Relaxed structures: Pm-3m TiTc(100) on Fm-3m Cu(111)

3 cells of TiTc(100) on 5 of Cu(111), with [011] along [1-21]; the film is strained by +0.1% and −3.7% in the plane and +1.6% along its normal. The learned potential PET-MAD placed the film on the substrate, for up to three pairs of terminations. DFT then relaxed up to 6 Å on each side of the interface, with the rest of the substrate held and the rest of the film rigid, and the same atoms of each slab alone.

The interface (30 Cu, 12 Tc and 12 Ti atoms), relaxed in r2SCAN+rVV10:
54
Lattice="0 4.3716 0 -6.3098 -2.1858 0 0 0 38.4" pbc="T T F"
Cu -5.047 -1.462 7.677
Cu -3.785 0.724 7.677
Cu -1.261 0.724 7.677
Cu -2.523 2.909 7.677
Cu 0.001 2.909 7.677
Cu -3.786 -0.734 9.705
Cu -5.048 1.452 9.705
Cu -2.524 1.452 9.705
Cu 0 1.452 9.705
Cu -1.262 3.638 9.705
Cu -6.305 -2.184 11.737
Cu -5.043 0.002 11.737
Cu -2.519 0.002 11.737
Cu -3.781 2.188 11.737
Cu -1.257 2.188 11.737
Cu -5.051 -1.454 13.79
Cu -3.799 0.737 13.784
Cu -1.269 0.734 13.785
Cu -2.525 2.927 13.776
Cu -0.001 2.922 13.801
Cu -3.784 -0.716 15.817
Cu -0.009 1.437 15.829
Cu -2.547 1.489 15.804
Cu -1.255 3.652 15.845
Cu -5.045 1.486 15.873
Cu -5.077 -0.008 17.815
Cu -2.552 0.065 17.819
Cu -1.287 2.134 17.833
Cu -3.801 2.282 18.014
Cu -0.035 4.28 18.058
Tc -6.252 -0.646 20.036
Tc -3.916 0.686 20.019
Tc -1.961 3.292 20.005
Ti -4.05 -1.144 21.643
Ti -6.155 1.196 21.627
Ti -1.945 1.118 21.661
Tc -6.16 -1.047 23.149
Tc -4.048 1.101 23.15
Tc -1.948 3.305 23.173
Ti -4.057 -1.066 24.732
Ti -6.153 1.124 24.729
Ti -1.95 1.121 24.74
Tc -6.157 -1.063 26.304
Tc -4.054 1.122 26.304
Tc -1.95 3.308 26.304
Ti -4.054 -1.062 27.83
Ti -6.157 1.124 27.83
Ti -1.951 1.123 27.83
Tc -6.157 -1.063 29.458
Tc -4.053 1.123 29.458
Tc -1.95 3.308 29.458
Ti -4.05 -1.064 30.786
Ti -6.154 1.122 30.786
Ti -1.947 1.122 30.786

The strained slab of Pm-3m TiTc(100) alone (12 Tc and 12 Ti atoms), relaxed in r2SCAN+rVV10:
24
Lattice="0 4.3716 0 -6.3098 -2.1858 0 0 0 24" pbc="T T F"
Tc -1.971 3.312 6.641
Tc -3.829 0.736 6.661
Tc -0.128 1.506 6.661
Ti -4.085 -1.106 8.198
Ti -6.176 1.169 8.198
Ti -1.976 1.125 8.28
Tc -6.188 -1.035 9.735
Tc -4.073 1.097 9.735
Tc -1.975 3.31 9.764
Ti -4.084 -1.066 11.317
Ti -6.176 1.129 11.317
Ti -1.976 1.124 11.331
Tc -6.183 -1.061 12.891
Tc -4.079 1.125 12.891
Tc -1.976 3.311 12.891
Ti -4.08 -1.06 14.416
Ti -6.183 1.126 14.416
Ti -1.976 1.126 14.416
Tc -6.182 -1.061 16.044
Tc -4.079 1.125 16.044
Tc -1.976 3.311 16.044
Ti -4.076 -1.062 17.372
Ti -6.179 1.124 17.372
Ti -1.973 1.124 17.372

The interface (30 Cu, 12 Tc and 12 Ti atoms), relaxed in r2SCAN+rVV10:
54
Lattice="0 4.3716 0 -6.3098 -2.1858 0 0 0 38.4" pbc="T T F"
Cu -5.047 -1.462 7.641
Cu -3.785 0.724 7.641
Cu -1.261 0.724 7.641
Cu -2.523 2.909 7.641
Cu 0.001 2.909 7.641
Cu -3.786 -0.734 9.669
Cu -5.048 1.452 9.669
Cu -2.524 1.452 9.669
Cu 0 1.452 9.669
Cu -1.262 3.638 9.669
Cu -6.305 -2.184 11.701
Cu -5.043 0.002 11.701
Cu -2.519 0.002 11.701
Cu -3.781 2.188 11.701
Cu -1.257 2.188 11.701
Cu -5.027 -1.447 13.735
Cu -1.278 0.74 13.735
Cu -6.307 0.757 13.713
Cu -3.768 0.71 13.776
Cu -2.537 2.896 13.775
Cu -6.302 -0.672 15.681
Cu -5.008 1.484 15.743
Cu -1.287 3.667 15.74
Cu -3.755 -0.748 15.904
Cu -2.539 1.437 15.902
Cu -6.309 -2.1 17.608
Cu -5.094 0.079 17.761
Cu -1.212 2.263 17.764
Cu -2.429 0.06 18.171
Cu -3.88 2.248 18.168
Ti -4.221 0.067 20.104
Ti -0.004 0.065 20.065
Ti -2.096 2.252 20.105
Tc -2.106 0.066 21.515
Tc -4.211 2.252 21.516
Tc -0.003 2.251 21.541
Ti -4.209 0.067 23.128
Ti -0.004 0.066 23.124
Ti -2.108 2.252 23.128
Tc -2.107 0.067 24.687
Tc -4.21 2.253 24.686
Tc -0.003 2.253 24.691
Ti -4.21 0.067 26.239
Ti -0.004 0.067 26.239
Ti -2.107 2.253 26.239
Tc -2.106 0.068 27.82
Tc -4.209 2.253 27.82
Tc -0.002 2.253 27.82
Ti -4.208 0.07 29.375
Ti -0.001 0.07 29.375
Ti -2.105 2.256 29.375
Tc -2.107 0.074 30.795
Tc -4.211 2.26 30.795
Tc -0.004 2.26 30.795

The strained slab of Pm-3m TiTc(100) alone (12 Tc and 12 Ti atoms), relaxed in r2SCAN+rVV10:
24
Lattice="0 4.3716 0 -6.3098 -2.1858 0 0 0 24" pbc="T T F"
Ti -4.209 0.067 6.63
Ti -0.003 0.067 6.63
Ti -2.106 2.253 6.63
Tc -2.107 0.068 7.992
Tc -4.211 2.253 7.992
Tc -0.004 2.253 7.992
Ti -4.211 0.068 9.643
Ti -0.004 0.068 9.643
Ti -2.108 2.253 9.643
Tc -2.108 0.067 11.188
Tc -4.211 2.253 11.188
Tc -0.004 2.253 11.188
Ti -4.211 0.068 12.741
Ti -0.004 0.068 12.741
Ti -2.108 2.253 12.741
Tc -2.106 0.068 14.322
Tc -4.21 2.254 14.322
Tc -0.003 2.254 14.322
Ti -4.209 0.071 15.877
Ti -0.002 0.071 15.877
Ti -2.105 2.257 15.877
Tc -2.108 0.075 17.297
Tc -4.211 2.261 17.297
Tc -0.005 2.261 17.297
